Relaxed surfaces of Y3IrO (Cmcm)

Miller indices refer to the conventional cell with roughly a = 3.7 Å, b = 12.2 Å, c = 9.1 Å. A slab's termination, or an adsorbate's site, needn't be the most stable one. Unless it was free, the lattice is the bulk crystal's, which may come from another functional.

A (010) slab (6 Ir, 6 O and 18 Y atoms), relaxed in r2SCAN with the first 15 atoms held:
30
Lattice="3.721 0 0 0 8.9976 0 0 0 32.6182" pbc="T T F"
Y 0 5.08 12.827
Y 0 8.416 12.827
Y 1.861 2.249 13.72
O 1.861 0 14.486
O 1.861 4.499 14.486
Y 1.861 6.748 15.252
Y 0 0.582 16.145
Y 0 3.917 16.145
Ir 0 6.748 17.421
Ir 1.861 2.249 17.622
Y 1.861 5.08 18.898
Y 1.861 8.416 18.898
Y 0 2.249 19.791
O 0 0 20.557
O 0 4.499 20.557
Y 0 2.249 7.883
O 0 0.095 8.68
O 0 4.404 8.68
Y 0 6.748 9.12
Y 1.861 0.535 10.045
Y 1.861 3.964 10.045
Ir 1.861 6.748 11.26
Ir 0 2.249 11.637
Y 0 6.748 21.381
Y 1.861 0.593 22.199
Y 1.861 3.906 22.199
Ir 0 2.249 23.473
Ir 1.861 6.748 23.668
Y 0 4.983 24.893
Y 0 8.513 24.893
